Relaxed surfaces of TiRuGe (P-62m)

Miller indices refer to the conventional cell with roughly a = 6.5 Å, c = 3.7 Å. A slab's termination, or an adsorbate's site, needn't be the most stable one. Unless it was free, the lattice is the bulk crystal's, which may come from another functional.

A (11-21) slab (15 Ge, 15 Ru and 15 Ti atoms), relaxed in r2SCAN with the first 15 atoms held:
45
Lattice="7.4818 0 0 -1.1208 7.3974 0 0 0 25.6224" pbc="T T F"
Ti 6.835 2.879 10.79
Ti 1.823 7.189 10.79
Ge 5.488 0.581 10.991
Ge -0.247 5.513 10.991
Ru 1.901 2.21 12.209
Ge 3.493 4.063 12.204
Ti 0.076 0.088 12.606
Ru 5.806 4.569 12.809
Ru 3.647 6.425 12.809
Ti 4.69 1.823 13.217
Ti 1.1 4.91 13.217
Ge 2.62 0.147 13.418
Ge -0.247 2.613 13.418
Ru 3.647 4.241 14.636
Ge 5.24 6.094 14.632
Ge 0.317 0.368 7.173
Ru 5.072 5.899 7.71
Ti 2.905 3.378 8.058
Ru 2.582 0.726 8.2
Ru 0.331 2.662 8.2
Ge 5.501 3.49 8.199
Ge 2.626 5.962 8.199
Ti 5.232 0.845 8.424
Ti 0.052 5.3 8.424
Ru 0.057 0.067 9.681
Ge 1.642 1.909 9.971
Ti 4.679 5.441 10.064
Ru 4.076 2.556 10.271
Ru 1.917 4.413 10.271
Ti 1.656 1.926 15.174
Ru 6.566 1.077 15.431
Ru 0.081 6.653 15.431
Ti 6.405 3.813 15.601
Ti 2.81 6.904 15.601
Ge 4.276 2.128 15.703
Ge 1.464 4.546 15.703
Ru 5.224 6.075 17.087
Ru 2.805 0.953 17.371
Ru 0.522 2.917 17.371
Ti 3.277 3.81 17.442
Ge 0.422 0.491 17.672
Ti 5.421 1.356 17.8
Ti 0.529 5.563 17.8
Ge 5.84 3.916 18.243
Ge 2.997 6.361 18.243

A (20-21) slab (30 Ge, 30 Ru and 30 Ti atoms), relaxed in r2SCAN with the first 28 atoms held:
90
Lattice="6.5505 0 0 0 18.38 0 0 0 25.8576" pbc="T T F"
Ge 3.275 0.255 11.069
Ti 1.367 7.15 11.066
Ge 0 9.445 11.069
Ti 4.642 16.34 11.066
Ru 1.644 4.266 11.813
Ru 4.919 13.456 11.813
Ti 1.367 1.383 12.56
Ge 3.275 8.278 12.557
Ti 4.642 10.573 12.56
Ge 0 17.468 12.557
Ru 5.729 3.387 12.933
Ge 0 5.688 12.929
Ti 3.817 5.688 12.929
Ru 5.729 7.989 12.925
Ru 2.453 12.577 12.933
Ti 0.541 14.878 12.929
Ge 3.275 14.878 12.929
Ru 2.453 17.179 12.925
Ti 4.642 0.804 13.298
Ge 3.275 3.099 13.301
Ti 1.367 9.994 13.298
Ge 0 12.289 13.301
Ru 1.644 7.11 14.045
Ru 4.919 16.3 14.045
Ge 0 1.932 14.788
Ti 1.367 4.227 14.791
Ge 3.275 11.122 14.788
Ti 4.642 13.417 14.791
Ru 1.692 17.262 7.882
Ge 6.326 0.409 8.043
Ge 3.164 2.84 8.021
Ge 6.496 12.012 7.999
Ge 3.348 9.445 8.128
Ti 4.595 5.021 8.298
Ti 1.292 14.242 8.303
Ge 3.445 15.693 8.43
Ti 3.719 0.097 8.574
Ge 0.033 6.729 8.636
Ti 0.673 9.43 8.627
Ru 2.346 11.771 8.644
Ru 5.579 2.695 8.656
Ru 2.493 7.194 8.794
Ru 5.717 16.424 8.8
Ti 1.251 4.369 9.038
Ti 4.609 13.463 9.071
Ru 1.663 1.415 9.437
Ru 4.979 10.641 9.495
Ti 4.573 7.798 10.16
Ti 1.384 16.994 10.164
Ge 3.267 5.441 10.382
Ge 6.545 14.662 10.394
Ru 2.455 9.553 10.508
Ru 5.743 0.382 10.553
Ru 5.75 5.091 10.608
Ru 2.49 14.265 10.579
Ti 3.884 2.825 10.673
Ti 0.629 12.029 10.665
Ge 0.041 2.687 10.812
Ge 3.292 11.862 10.826
Ge 0.017 8.704 15.032
Ge 3.316 17.88 15.046
Ti 3.904 8.538 15.192
Ti 0.608 17.742 15.185
Ru 2.468 1.805 15.305
Ru 5.765 6.302 15.279
Ru 5.73 11.013 15.349
Ru 2.474 15.476 15.25
Ge 3.27 5.905 15.464
Ge 6.542 15.126 15.475
Ti 4.659 3.572 15.693
Ti 1.298 12.768 15.697
Ru 4.938 0.771 16.421
Ru 1.704 9.926 16.363
Ti 1.334 7.104 16.787
Ti 4.526 16.198 16.82
Ru 2.441 4.142 17.057
Ru 5.769 13.372 17.064
Ru 5.621 8.795 17.214
Ti 3.949 11.136 17.23
Ge 3.308 13.838 17.222
Ru 2.303 17.871 17.202
Ti 0.444 2.089 17.284
Ge 0.17 4.874 17.427
Ti 4.567 6.324 17.554
Ti 1.32 15.545 17.56
Ge 0.072 11.121 17.73
Ge 3.05 1.778 17.814
Ge 6.439 17.727 17.837
Ge 3.221 8.555 17.858
Ru 4.967 3.304 17.976

A (10-11) slab (12 Ge, 12 Ru and 12 Ti atoms), relaxed in r2SCAN with the first 14 atoms held:
36
Lattice="6.5505 0 0 3.2752 6.7268 0 0 0 26.6426" pbc="T T F"
Ge 6.55 6.104 11.163
Ti 3.817 1.943 11.671
Ge 6.55 1.943 11.671
Ge 3.275 4.509 12.179
Ru 5.729 4.115 12.43
Ti 4.642 6.673 12.943
Ru 1.644 2.914 13.195
Ti 7.917 5.882 13.447
Ru 5.729 1.714 13.96
Ge 3.275 1.319 14.212
Ti 3.817 3.886 14.72
Ge 6.55 3.886 14.72
Ge 3.275 6.452 15.228
Ru 5.729 6.057 15.479
Ti 1.257 2.326 7.802
Ge 6.367 4.424 8.09
Ge 0.193 0.105 8.246
Ru 8.842 4.742 8.331
Ti 3.993 0.049 8.846
Ge 3.47 2.621 8.963
Ru 5.866 2.254 9.348
Ti 4.576 4.872 9.932
Ru 1.698 1.04 10.109
Ti 7.965 3.94 10.401
Ru 9.033 6.495 10.716
Ti 1.389 1.845 16.021
Ru 8.189 4.799 16.272
Ti 4.548 0.844 16.514
Ru 5.802 3.467 16.934
Ge 3.464 3.136 17.384
Ti 3.657 5.783 17.598
Ru 2.344 1.011 18.024
Ge 6.072 5.412 18.317
Ge 6.497 1.575 18.503
Ti 7.951 3.766 18.549
Ru 8.232 6.378 18.72

A (21-31) slab (18 Ge, 18 Ru and 18 Ti atoms), relaxed in r2SCAN with the first 22 atoms held:
54
Lattice="7.4818 0 0 0.6259 9.7361 0 0 0 25.4636" pbc="T T F"
Ti 1.823 7.82 10.737
Ge 4.367 8.634 10.734
Ge 1.747 2.572 11.042
Ru 1.901 5.011 11.038
Ge 7.234 6.246 11.349
Ru 0.154 0.779 11.508
Ru 4.059 3.213 11.501
Ti 6.835 3.646 11.811
Ti 6.437 8.56 12.421
Ti 2.943 0.656 12.581
Ge 5.488 1.47 12.579
Ge 3.493 5.145 12.886
Ru 3.647 7.583 12.882
Ge 1.499 8.819 13.193
Ru 5.806 5.785 13.345
Ru 1.901 3.352 13.352
Ti 1.1 6.218 13.656
Ti 7.558 1.396 14.265
Ti 4.69 3.228 14.425
Ge 7.234 4.043 14.423
Ru 4.768 0.419 14.727
Ge 5.24 7.717 14.73
Ge 6.696 7.299 7.135
Ge 3.831 1.532 7.611
Ru 6.295 9.667 7.551
Ru 1.316 8.008 8.15
Ru 5.05 5.808 8.182
Ti 4.359 8.428 8.257
Ge 2.647 6.084 8.66
Ge 0.143 0.464 8.921
Ti 2.897 3.536 8.895
Ti 7.54 5.467 8.963
Ge 5.435 3.592 9.221
Ru 0.28 2.865 9.317
Ru 2.453 0.73 9.64
Ru 6.657 8.145 9.76
Ti 5.182 1.042 9.956
Ti 4.72 6.014 10.505
Ge 2.602 1.615 14.914
Ru 3.573 5.797 15.195
Ru 7.618 8.475 15.359
Ti 2.809 8.773 15.442
Ti 1.654 3.682 16.153
Ti 6.282 5.634 16.185
Ru 6.373 2.839 16.324
Ge 1.383 6.361 16.298
Ru 1.093 0.939 16.793
Ru 5.338 8.474 17.043
Ti 3.725 1.447 17.12
Ge 4.28 4.085 17.065
Ge 6.187 0.656 17.216
Ti 3.764 6.648 17.49
Ti 0.658 8.292 17.717
Ge 3.136 9.085 18.191
